Relaxed surfaces of GeI2 (P-3m1)

Miller indices refer to the conventional cell with roughly a = 4.2 Å, c = 6.9 Å. A slab's termination, or an adsorbate's site, needn't be the most stable one. Unless it was free, the lattice is the bulk crystal's, which may come from another functional.

A (0001) slab (2 Ge and 4 I atoms), relaxed in r2SCAN+rVV10:
6
Lattice="4.2411 0 0 -2.1205 3.6729 0 0 0 24.7461" pbc="T T F"
I 2.121 1.224 7.193
Ge 0 0 8.933
I 0 2.449 10.678
I 2.121 1.224 14.068
Ge 0 0 15.813
I 0 2.449 17.553

A (01-13) slab (8 Ge and 16 I atoms), relaxed in r2SCAN+rVV10:
24
Lattice="4.2411 0 0 -2.1205 13.0426 0 0 0 29.6726" pbc="T T F"
I 2.121 2.019 7.219
Ge 2.121 12.951 8.231
I 0 11.092 8.856
I 0 5.082 9.116
Ge 2.121 3.152 9.824
I 0 1.082 10.742
I 2.121 8.154 11.107
Ge 0 6.184 11.985
I 2.121 4.233 12.759
I 0 11.263 13.034
Ge 2.121 9.316 13.845
I 0 7.34 14.707
I 0 1.338 14.966
Ge 0 12.405 15.827
I 2.12 10.457 16.639
I 2.12 4.445 16.914
Ge 0 2.494 17.688
I 2.12 0.524 18.565
I 0 7.595 18.931
Ge 2.12 5.526 19.849
I 0 3.596 20.556
I 2.12 10.628 20.817
Ge 0 8.769 21.442
I 2.12 6.659 22.453

A (10-13) slab (8 Ge and 16 I atoms), relaxed in r2SCAN+rVV10:
24
Lattice="4.2411 0 0 2.1205 13.0426 0 0 0 32.2928" pbc="T T F"
I 4.242 0.719 7.255
Ge 2.122 0.516 9.188
I 4.242 10.794 9.172
I 2.121 7.564 11.079
Ge 2.122 10.713 11.428
I 4.242 0.493 11.555
I 4.242 4.463 13.013
Ge 4.242 7.4 13.153
I 4.242 10.482 13.46
I 2.12 1.351 15.021
Ge 2.121 4.386 15.185
I 2.121 7.341 15.324
I 2.12 11.328 16.969
Ge 4.241 1.241 17.108
I 4.241 4.276 17.271
I 4.24 8.188 18.833
Ge 4.24 11.269 19.14
I 2.12 1.164 19.28
I 2.12 5.134 20.738
Ge 2.119 7.956 20.865
I 2.12 11.105 21.214
Ge 4.24 5.111 23.104
I 4.24 7.875 23.121
I 2.12 4.908 25.038

A (01-12) slab (6 Ge and 12 I atoms), relaxed in r2SCAN+rVV10:
18
Lattice="4.2411 0 0 0 10.1321 0 0 0 27.7706" pbc="T T F"
I 2.121 2.121 7.207
Ge 0 9.977 7.808
I 2.121 8.037 8.072
I 0 4.753 9.646
Ge 2.121 2.738 9.958
I 0 0.518 10.483
I 2.121 7.4 12.214
Ge 0 5.275 12.725
I 2.121 3.231 13.104
I 0 10.084 14.667
Ge 2.121 8.039 15.046
I 0 5.914 15.557
I 2.121 2.664 17.288
Ge 0 0.444 17.813
I 2.121 8.562 18.125
I 0 5.277 19.698
Ge 2.121 3.338 19.963
I 0 1.061 20.563

A (0001) slab (3 Ge and 6 I atoms), relaxed in r2SCAN+rVV10 with the first 3 atoms held:
9
Lattice="4.2411 0 0 -2.1205 3.6729 0 0 0 31.7246" pbc="T T F"
I 2.121 1.224 14.118
Ge 0 0 15.862
I 0 2.449 17.606
I 2.121 1.224 7.193
Ge 0 0 8.933
I 0 2.449 10.678
I 2.121 1.224 21.047
Ge 0 0 22.791
I 0 2.449 24.531

A (01-13) slab (8 Ge and 16 I atoms), relaxed in r2SCAN+rVV10:
24
Lattice="4.2233 0 0 -2.1116 12.9586 0 0 0 29.5633" pbc="T T F"
I 2.112 2.033 7.141
Ge 2.112 12.879 8.156
I 0 11.015 8.784
I 0 5.1 9.041
Ge 2.112 3.165 9.746
I 0 1.095 10.668
I 2.112 8.151 11.046
Ge 0 6.179 11.919
I 2.112 4.225 12.688
I 0 11.25 12.978
Ge 2.112 9.302 13.787
I 0 7.324 14.646
I 0 1.395 14.918
Ge 0 12.377 15.776
I 2.112 10.428 16.585
I 2.111 4.495 16.876
Ge 0 2.54 17.645
I 2.111 0.568 18.518
I 0 7.624 18.895
Ge 2.111 5.555 19.817
I 0 3.619 20.522
I 2.111 10.663 20.78
Ge 0 8.799 21.407
I 2.111 6.686 22.422

A (10-13) slab (8 Ge and 16 I atoms), relaxed in r2SCAN+rVV10:
24
Lattice="4.2233 0 0 2.1116 12.9586 0 0 0 32.1578" pbc="T T F"
I 4.224 0.68 7.151
Ge 2.113 0.471 9.09
I 4.224 10.667 9.065
I 2.112 7.428 10.981
Ge 2.113 10.579 11.326
I 4.224 0.441 11.458
I 4.224 4.329 12.93
Ge 4.224 7.27 13.064
I 4.224 10.342 13.368
I 2.111 1.225 14.96
Ge 2.112 4.253 15.101
I 2.112 7.213 15.239
I 2.111 11.127 16.919
Ge 4.223 1.128 17.057
I 4.224 4.157 17.198
I 4.222 7.998 18.79
Ge 4.222 11.07 19.094
I 2.111 1.053 19.228
I 2.11 4.94 20.7
Ge 2.11 7.761 20.831
I 2.111 10.912 21.177
Ge 4.222 4.91 23.068
I 4.222 7.673 23.093
I 2.11 4.702 25.007

A (01-12) slab (6 Ge and 12 I atoms), relaxed in r2SCAN+rVV10:
18
Lattice="4.2233 0 0 0 10.0519 0 0 0 27.6939" pbc="T T F"
I 2.112 2.17 7.149
Ge 0 9.94 7.736
I 2.112 7.994 7.992
I 0 4.78 9.605
Ge 2.112 2.761 9.908
I 0 0.54 10.416
I 2.112 7.407 12.175
Ge 0 5.28 12.679
I 2.112 3.232 13.052
I 0 0.024 14.642
Ge 2.112 8.028 15.015
I 0 5.901 15.519
I 2.112 2.716 17.278
Ge 0 0.495 17.786
I 2.112 8.528 18.089
I 0 5.314 19.702
Ge 2.112 3.368 19.958
I 0 1.086 20.544
